Relaxed structures from a DFT study of the aqueous equilibrium [Bi(OH)(H2O)5]²⁺ ⇌ [Bi(OH)2(H2O)4]⁺ + H⁺

They can include metastable forms and fragments. Learned potentials proposed many of the starting structures.

A dissolved species (1 Bi, 11 H and 6 O atoms, charge +2, singlet), relaxed in B3LYP-D4 in a continuum of water:
18
pbc="F F F"
Bi 0.254 0.041 -0.317
O -0.982 0.084 1.388
O 1.507 1.684 1.069
O -0.27 -2.41 -0.534
O 1.908 -1.181 1.15
O -0.748 2.308 -0.773
O -1.863 -0.264 -1.638
H -1.709 -0.554 1.29
H -1.222 -2.601 -0.583
H -0.759 2.861 0.028
H 1.79 2.468 0.569
H -2.244 0.607 -1.846
H 1.469 -1.715 1.834
H -1.722 -0.697 -2.497
H -0.243 2.818 -1.429
H 0.059 -2.924 0.224
H 2.322 1.284 1.418
H 2.453 -1.809 0.646

A dissolved species (1 Bi, 9 H and 5 O atoms, charge +2, singlet), relaxed in B3LYP-D4 in a continuum of water:
15
pbc="F F F"
Bi 0.074 -0.445 -0.34
O 0.359 1.139 1.011
O -1.883 -0.912 1.064
O 1.574 -1.486 1.269
O -1.383 1.12 -1.531
O 1.987 0.536 -1.529
H 0.043 1.979 0.637
H -2.118 -1.856 1.107
H -1.762 -0.627 1.987
H 1.561 -1.066 2.147
H 1.403 -2.432 1.423
H -1.727 0.753 -2.365
H -2.166 1.378 -1.014
H 2.079 1.492 -1.37
H 1.96 0.429 -2.496

A dissolved species (1 Bi, 11 H and 6 O atoms, charge +2, singlet), relaxed in B3LYP-D4 in a continuum of water:
18
pbc="F F F"
Bi -0.199 -0.36 -0.038
O -1.076 0.059 2.256
O 1.481 -1.172 1.676
O 0.635 1.54 0.322
O -2.343 0.938 -0.288
O -0.443 0.368 -2.428
O 1.887 -0.937 -1.315
H -0.606 -0.49 2.907
H -2.017 -0.168 2.349
H 1.788 -2.076 1.492
H 2.285 -0.625 1.676
H 1.208 1.8 -0.419
H -2.488 1.55 0.454
H -3.125 0.36 -0.3
H -1.281 0.848 -2.541
H -0.48 -0.372 -3.058
H 2.106 -0.29 -2.008
H 2.667 -0.972 -0.736

A dissolved species (1 Bi, 11 H and 6 O atoms, charge +2, singlet), relaxed in B3LYP-D4 in a continuum of water:
18
pbc="F F F"
Bi 0.076 -0.025 -0.394
O -0.548 0.267 1.597
O -0.61 -2.42 -0.171
O -0.806 2.302 -0.603
O 1.836 1.646 0.261
O -2.378 -0.234 -0.942
O 1.979 -1.398 0.546
H -0.721 -0.59 2.02
H -1.569 -2.509 -0.039
H -0.198 -2.877 0.582
H -1.335 2.441 -1.407
H -0.075 2.942 -0.654
H 2.695 1.466 -0.157
H 2.007 1.628 1.218
H -2.885 0.554 -0.683
H -2.544 -0.345 -1.894
H 2.721 -0.836 0.828
H 2.355 -2.012 -0.108

A dissolved species (1 Bi, 11 H and 6 O atoms, charge +2, singlet), relaxed in B3LYP-D4 in a continuum of water:
18
pbc="F F F"
Bi 0.343 -0.056 -0.295
O -1.316 0.194 0.979
O -0.364 2.213 -1.069
O -0.131 -2.513 -0.458
O 1.31 -1.246 1.681
O 1.543 1.702 1.067
O -1.383 -0.462 -2.105
H 1.479 -0.655 2.434
H 1.823 2.464 0.532
H -1.357 -0.529 1.628
H -1.148 2.159 -1.643
H -0.334 -2.934 0.395
H -1.198 0.038 -2.919
H -0.901 -2.687 -1.027
H -0.622 2.798 -0.336
H -2.268 -0.172 -1.823
H 2.164 -1.67 1.488
H 2.358 1.357 1.471

A dissolved species (1 Bi, 11 H and 6 O atoms, charge +2, singlet), relaxed in B3LYP-D4 in a continuum of water:
18
pbc="F F F"
Bi 0.385 0.008 -0.301
O -1.222 0.271 1.036
O -0.246 2.288 -1.109
O -0.206 -2.421 -0.361
O 1.576 -1.078 1.646
O 1.463 1.756 1.121
O -1.373 -0.385 -2.081
H 2.231 -1.738 1.361
H 2.044 2.36 0.627
H -1.589 -0.593 1.288
H -1.035 2.262 -1.677
H -0.266 -2.833 0.517
H -1.063 -0.136 -2.968
H -1.065 -2.578 -0.789
H -0.465 2.902 -0.388
H -2.169 0.153 -1.928
H 0.963 -1.561 2.226
H 2.034 1.323 1.779

A dissolved species (1 Bi, 11 H and 6 O atoms, charge +2, singlet), relaxed in B3LYP-D4 in a continuum of water:
18
pbc="F F F"
Bi -0.037 0.393 -0.251
O 1.997 -0.187 -1.594
O -0.051 -1.569 0.521
O -0.76 -0.616 -2.439
O -0.842 1.303 1.978
O 2.032 0.679 1.15
O -2.472 -0.091 -0.121
H 1.899 -0.997 -2.123
H 2.283 1.61 1.278
H -0.431 -0.124 -3.211
H 0.857 -1.889 0.653
H -0.151 1.303 2.661
H -3.012 0.709 -0.005
H -1.73 -0.604 -2.516
H 1.928 0.314 2.045
H -2.695 -0.665 0.633
H 2.757 -0.347 -1.009
H -1.571 0.778 2.35

A dissolved species with 12 outer waters (1 Bi, 35 H and 18 O atoms, charge +2, singlet), relaxed in B3LYP-D4 in a continuum of water:
54
pbc="F F F"
Bi -1.29 -0.217 -0.636
O -3.17 -0.657 0.858
O -0.468 -2.099 0.905
O -0.406 1.008 0.888
O -2.863 1.651 -1.018
O -0.263 1.463 -2.196
O 0.956 -1.118 -1.529
H -3.026 -1.316 1.585
H -3.592 0.152 1.24
H 0.085 -2.754 0.402
H 0.162 -1.671 1.538
H 0.313 1.554 0.481
H -2.357 2.507 -0.996
H -3.497 1.734 -0.269
H 0.129 0.991 -2.965
H 0.504 1.847 -1.699
H 1.036 -0.935 -2.492
H 1.038 -2.095 -1.39
O -4.145 1.783 1.431
H -3.417 2.33 1.816
H -4.981 2.114 1.792
O 3.696 -2.945 0.446
H 4.459 -3.159 -0.112
H 3.573 -1.971 0.35
O -1.558 4.02 -0.581
H -0.624 3.947 -0.831
H -1.571 3.848 0.388
O 2.939 -0.243 0.203
H 2.456 -0.284 1.056
H 2.261 -0.511 -0.459
O 1.632 2.267 -0.447
H 2.332 1.617 -0.237
H 1.973 3.169 -0.235
O 0.926 -0.165 -4.107
H 1.74 0.112 -4.557
H 0.386 -0.592 -4.791
O -1.802 2.999 1.995
H -1.268 2.216 1.683
H -1.422 3.272 2.843
O 1.169 -0.511 2.377
H 1.176 -0.377 3.336
H 0.55 0.168 1.99
O 1.219 -3.603 -0.561
H 2.138 -3.521 -0.207
H 1.098 -4.531 -0.875
O 0.875 -6.198 -1.41
H 0.154 -6.651 -0.945
H 0.647 -6.278 -2.35
O 2.453 4.816 0.116
H 2.397 5.398 -0.659
H 1.88 5.236 0.777
O -2.573 -2.684 2.547
H -1.723 -2.665 2.048
H -2.336 -2.465 3.461

A dissolved species with 12 outer waters (1 Bi, 35 H and 18 O atoms, charge +2, singlet), relaxed in B3LYP-D4 in a continuum of water:
54
pbc="F F F"
Bi -0.678 -1.047 -0.057
O -1.018 -0.421 2.442
O 1.615 -0.981 1.063
O -0.213 0.994 -0.514
O -3.067 -0.322 0.253
O -1.794 -0.958 -2.204
O 0.85 -2.169 -1.671
H -0.324 -0.857 3.001
H -1.88 -0.822 2.702
H 2.317 -1.399 0.504
H 1.859 -0.022 1.138
H 0.551 1.317 0.021
H -3.031 0.668 0.337
H -3.382 -0.658 1.123
H -2.323 -0.122 -2.332
H -1.168 -1.007 -2.97
H 0.766 -1.841 -2.6
H 1.808 -2.156 -1.427
O 0.15 -1.182 -4.089
H 0.501 -0.302 -4.395
H 0.039 -1.73 -4.88
O -2.47 2.322 0.353
H -2.266 2.443 1.306
H -1.618 1.98 -0.012
O -3.067 1.39 -2.63
H -3.408 1.704 -1.777
H -2.226 1.89 -2.751
O 1.053 -1.706 3.633
H 1.578 -1.203 4.274
H 1.474 -1.534 2.758
O 0.979 1.289 -4.746
H 0.501 1.776 -4.027
H 1.921 1.44 -4.574
O -0.503 2.4 -2.756
H -0.362 3.332 -2.533
H -0.323 1.889 -1.917
O -3.583 -1.339 2.785
H -4.171 -0.887 3.411
H -3.792 -2.283 2.867
O -1.482 2.219 2.986
H -1.311 1.252 2.858
H -2.052 2.282 3.768
O 3.357 -2.17 -0.638
H 3.712 -3.069 -0.416
H 4.097 -1.661 -1.001
O 4.158 -4.68 0.013
H 4.526 -5.185 -0.729
H 4.842 -4.721 0.7
O 1.953 1.688 1.078
H 1.708 2.221 1.883
H 2.745 2.101 0.704
O 1.119 3.024 3.268
H 1.186 3.988 3.188
H 0.151 2.825 3.226

A dissolved species with 12 outer waters (1 Bi, 37 H and 19 O atoms, charge +2, singlet), relaxed in B3LYP-D4 in a continuum of water:
57
pbc="F F F"
Bi -0.551 -0.242 -0.281
O 0.336 -2.322 0.605
O -0.718 0.611 2.301
O 0.072 -1.217 -2.167
O -2.603 0.384 -1.822
O 1.785 0.385 0.256
O -0.226 1.899 -1.633
O -2.473 -1.676 0.527
H 1.213 -2.492 0.185
H 0.463 -2.225 1.583
H -0.11 1.389 2.299
H -1.64 0.957 2.423
H 0.772 -1.876 -1.989
H -2.234 1.166 -2.266
H -2.639 -0.336 -2.501
H 2.209 -0.158 0.98
H 2.402 0.307 -0.519
H 0.432 1.725 -2.343
H 0.054 2.716 -1.142
H -2.671 -2.403 -0.123
H -3.269 -1.098 0.522
O 2.969 -0.909 2.286
H 2.175 -1.241 2.766
H 3.433 -1.706 1.988
O -2.21 -1.854 -3.312
H -1.267 -1.712 -3.005
H -2.183 -1.973 -4.273
O 1.177 2.539 1.873
H 1.577 1.87 1.274
H 1.86 2.748 2.552
O 1.389 0.663 -3.496
H 0.853 -0.101 -3.131
H 1.298 0.636 -4.459
O 3.395 -0.086 -1.854
H 4.269 0.32 -1.95
H 2.839 0.242 -2.604
O -3.29 1.45 2.521
H -3.385 2.414 2.496
H -3.731 1.125 1.7
O 0.494 -1.611 3.21
H -0.043 -0.793 3.049
H 0.126 -2.049 3.992
O -4.364 0.324 0.259
H -3.902 0.489 -0.596
H -5.308 0.254 0.055
O 0.332 4.106 -0.169
H 1.051 4.667 -0.497
H 0.692 3.668 0.644
O -3.058 -3.544 -1.342
H -2.773 -3.05 -2.149
H -2.498 -4.335 -1.316
O 2.425 -2.587 -1.112
H 2.966 -3.354 -1.351
H 2.941 -1.791 -1.374
O 3.096 3.092 3.774
H 2.961 2.577 4.586
H 3.09 4.016 4.069

A dissolved species with 12 outer waters (1 Bi, 37 H and 19 O atoms, charge +2, singlet), relaxed in B3LYP-D4 in a continuum of water:
57
pbc="F F F"
Bi -0.048 0.315 -0.197
O 0.665 -1.655 0.993
O -0.664 1.118 2.403
O 0.618 -0.743 -1.987
O -1.757 1.37 -1.854
O 2.441 0.686 0.305
O 0.986 2.599 -1.062
O -1.972 -1.165 -0.221
H 1.227 -2.318 0.517
H 1.035 -1.551 1.906
H 0.242 1.333 2.716
H -0.954 0.356 2.955
H 1.593 -0.841 -1.961
H -1.672 2.342 -1.708
H -1.425 1.175 -2.764
H 2.935 -0.01 -0.208
H 2.571 1.524 -0.174
H 1.169 2.596 -2.037
H 0.231 3.22 -0.946
H -2.048 -1.761 0.579
H -2.792 -0.613 -0.222
O 1.504 -1.323 3.556
H 2.206 -1.868 3.941
H 1.846 -0.396 3.519
O 2.068 1.253 2.973
H 2.674 1.893 3.373
H 2.379 1.108 2.05
O 3.375 -1.256 -1.279
H 4.253 -1.351 -1.676
H 3.092 -2.155 -0.99
O -2.333 -2.713 1.932
H -1.925 -2.224 2.688
H -1.846 -3.549 1.879
O 2.053 -3.485 -0.452
H 2.299 -4.348 -0.087
H 1.311 -3.638 -1.094
O -1.189 -1.165 3.875
H -1.531 -1.13 4.781
H -0.219 -1.333 3.95
O 1.392 2.623 -3.764
H 0.801 1.878 -4.029
H 2.281 2.355 -4.042
O -3.914 0.754 -0.348
H -3.362 1.04 -1.112
H -4.823 0.677 -0.675
O -0.037 -3.35 -2.164
H -0.877 -3.5 -1.703
H 0.105 -2.365 -2.122
O -0.375 0.564 -4.045
H 0.048 -0.043 -3.37
H -0.648 0.016 -4.795
O -1.432 3.865 -0.773
H -1.792 4.737 -0.993
H -1.913 3.548 0.039
O -2.675 2.697 1.323
H -1.965 2.175 1.761
H -3.212 2.032 0.841
